Relaxed surfaces of FeCu5S9Zn3 (P31m)

Miller indices refer to the conventional cell with roughly a = 6.4 Å, c = 9.1 Å. A slab's termination, or an adsorbate's site, needn't be the most stable one. Unless it was free, the lattice is the bulk crystal's, which may come from another functional.

A (0001) slab (10 Cu, 2 Fe, 18 S and 6 Zn atoms, net moment 6.9 μB), relaxed in r2SCAN with the first 12 atoms held:
36
Lattice="6.4422 0 0 3.2207 5.5794 0 0 0 30.1018" pbc="T T F"
S 3.224 1.854 13.2
S 6.445 3.714 13.2
S 3.224 5.574 13.211
Cu 5.352 1.888 13.905
Cu 2.13 3.68 13.905
Cu 5.411 5.574 13.905
S 5.37 1.857 16.196
S 2.149 3.71 16.196
S 5.375 5.573 16.196
Zn 1.077 1.853 17.003
Zn 4.298 3.714 17.003
Zn 7.52 5.573 17.003
S 5.369 1.859 7.104
S 2.147 3.712 7.104
S 5.375 5.575 7.104
Zn 1.074 1.853 7.794
Zn 4.295 3.718 7.794
Zn 7.521 5.575 7.794
S 1.067 1.836 10.257
S 4.288 3.732 10.256
S 7.539 5.574 10.257
Cu 3.224 1.854 10.95
Cu 6.445 3.714 10.95
Fe 3.224 5.573 10.965
S 1.082 1.861 19.344
S 4.303 3.706 19.344
S 7.51 5.573 19.344
Fe 3.224 5.573 20.04
Cu 3.225 1.853 20.193
Cu 6.445 3.713 20.193
Cu 5.367 1.862 22.402
Cu 2.146 3.702 22.414
S 3.225 5.572 22.36
Cu 5.384 5.571 22.414
S 3.226 1.852 22.526
S 6.446 3.712 22.526

A (10-10) slab (10 Cu, 2 Fe, 18 S and 6 Zn atoms, net moment 6.4 μB), relaxed in r2SCAN:
36
Lattice="6.4427 0 0 -0.0046 9.1263 0 0 0 23.5071" pbc="T T F"
S 2.095 5.291 6.806
S 4.243 8.39 7.034
S 0.191 2.189 7.126
Zn 4.019 6.177 7.481
Cu 6.149 0.159 7.639
Cu 2.034 3.234 7.583
Zn 1.134 5.993 8.77
Cu 5.486 2.887 8.882
Fe 3.28 9.098 8.932
S 5.411 5.201 8.95
S 1.151 8.352 9.011
S 3.299 2.223 9.055
S 0.004 2.231 10.835
S 2.162 5.246 10.754
S 4.338 8.359 10.807
Cu 2.123 2.951 10.89
Zn 4.344 6.002 10.857
Cu 0.047 9.105 10.863
Cu 5.344 2.951 12.617
Cu 3.269 9.105 12.644
S 3.225 2.231 12.672
Zn 1.122 6.002 12.651
S 1.117 8.359 12.7
S 5.383 5.246 12.754
S 0.077 2.223 14.453
S 4.372 8.352 14.496
Cu 2.265 2.887 14.626
S 2.19 5.201 14.557
Fe 0.059 9.098 14.575
Zn 4.355 5.993 14.737
Cu 2.927 0.159 15.868
Cu 5.255 3.234 15.924
Zn 0.797 6.177 16.026
S 3.412 2.189 16.381
S 1.021 8.39 16.473
S 5.317 5.291 16.701

A (11-20) slab (20 Cu, 4 Fe, 36 S and 12 Zn atoms, net moment 12.5 μB), relaxed in r2SCAN with the first 24 atoms held:
72
Lattice="9.1263 0 0 0.0049 11.1588 0 0 0 25.9548" pbc="T T F"
Cu 2.964 3.686 11.349
Cu 2.966 7.474 11.349
Cu 2.962 0 11.408
S 5.253 0 11.372
S 5.255 3.716 11.366
S 5.256 7.442 11.366
Cu 0.012 1.86 12.442
S 2.258 1.861 12.442
Fe 0.016 5.58 12.442
S 2.271 5.58 12.442
Cu 0.015 9.299 12.442
S 2.262 9.3 12.443
Zn 6.06 0 13.516
S 8.407 0 13.523
Zn 6.062 3.72 13.515
S 8.409 3.726 13.512
Zn 6.064 7.439 13.515
S 8.41 7.434 13.512
Cu 2.964 1.895 14.57
S 5.255 1.863 14.588
Cu 2.966 5.58 14.629
S 5.256 5.58 14.593
Cu 2.967 9.266 14.57
S 5.258 9.296 14.588
S 8.729 0.001 6.96
S 8.577 4.516 7.023
S 8.579 6.64 7.022
Zn 6.627 11.158 7.507
Zn 6.521 3.811 7.6
Zn 6.523 7.347 7.6
S 5.432 1.883 7.982
S 5.435 9.275 7.982
S 5.207 5.579 8.079
Cu 3.31 1.883 8.643
Cu 3.313 9.275 8.643
Cu 3.106 5.578 8.773
Fe 0.09 0 9.102
S 2.341 0 9.222
S 2.201 3.665 9.224
Cu 9.074 3.751 9.18
Cu 9.076 7.407 9.179
S 2.203 7.493 9.223
S 8.447 1.853 10.247
S 8.45 9.305 10.247
Zn 6.107 1.856 10.311
Zn 6.039 5.579 10.319
S 8.366 5.58 10.347
Zn 6.111 9.303 10.311
Fe 9.024 0.001 15.639
S 2.14 0.001 15.651
Cu 9.035 3.714 15.661
Cu 9.037 7.447 15.661
S 2.244 3.757 15.754
S 2.245 7.404 15.754
S 8.352 1.837 16.709
S 8.375 5.581 16.731
S 8.355 9.324 16.709
Zn 5.835 5.58 16.831
Zn 5.883 1.84 16.852
Fe 1.445 5.58 16.862
Zn 5.887 9.32 16.852
Cu 1.262 1.332 17.458
Cu 1.266 9.828 17.458
S 5.434 3.713 18.05
Cu 3.233 3.798 17.986
Cu 3.235 7.362 17.985
S 5.435 7.447 18.05
S 5.473 0 18.128
Cu 3.346 0.001 18.627
S 2.219 5.581 18.873
S 2.558 1.957 19.055
S 2.563 9.204 19.054

A (2-1-12) slab (20 Cu, 4 Fe, 36 S and 12 Zn atoms, net moment 12.7 μB), relaxed in r2SCAN with the first 30 atoms held:
72
Lattice="11.1588 0 0 -0.0035 11.1697 0 0 0 24.185" pbc="T T F"
S -0.003 8.101 10.164
S 3.722 8.107 10.155
S 7.43 8.107 10.155
Cu 3.684 1.193 10.511
Cu 7.471 1.192 10.511
Cu 11.157 1.159 10.56
S 1.855 11.156 10.998
S 5.574 11.165 11.004
S 9.294 11.156 10.998
Zn 1.857 4.331 11.436
Zn 5.577 4.331 11.437
Zn 9.297 4.331 11.436
S 3.714 3.054 11.847
S 7.44 3.054 11.847
S 11.156 3.051 11.851
Cu 3.716 7.464 12.334
Cu 7.435 7.464 12.334
Fe 11.155 7.466 12.335
S 5.576 6.244 12.796
S 9.301 6.25 12.787
S 1.85 6.25 12.787
Cu 1.888 10.505 13.143
Cu 9.259 10.505 13.143
Cu 5.574 10.471 13.191
S 3.714 9.299 13.63
S 7.434 9.299 13.63
S 11.153 9.308 13.636
Zn 3.717 2.474 14.068
Zn 7.436 2.474 14.068
Zn 11.156 2.473 14.068
S 1.743 9.736 7.367
S 5.575 9.742 7.444
S 9.413 9.731 7.364
Cu 7.509 10.701 7.649
Cu 3.645 10.709 7.655
S 7.431 1.631 8.25
S 11.155 1.686 8.235
S 3.725 1.64 8.252
Fe -0.004 10.642 8.351
Cu 1.878 2.738 8.508
Cu 5.581 2.726 8.482
Cu 9.273 2.738 8.512
S 1.865 4.867 9.079
S 5.577 4.851 9.081
S 9.29 4.867 9.079
Zn -0.002 6.078 9.281
Zn 3.726 6.087 9.268
Zn 7.429 6.087 9.268
Cu 1.901 9.361 9.591
Fe 5.576 9.35 9.64
Cu 9.25 9.361 9.588
S 1.862 1.189 14.503
S 5.577 1.185 14.497
S 9.292 1.189 14.504
Cu 1.841 5.503 14.959
Fe 5.576 5.546 14.958
Cu 9.311 5.503 14.96
S 3.753 4.398 15.384
S 7.398 4.398 15.384
S 11.155 4.377 15.379
Cu 3.698 8.621 15.817
Cu 7.451 8.621 15.818
Cu 11.154 8.57 15.858
S 1.859 7.436 16.047
S 9.291 7.436 16.048
S 5.575 7.411 16.079
Zn 1.852 11.142 16.418
Zn 5.574 11.144 16.411
Zn 9.297 11.142 16.418
S 3.717 10.31 17.328
S 7.431 10.31 17.328
S 11.154 10.305 17.332
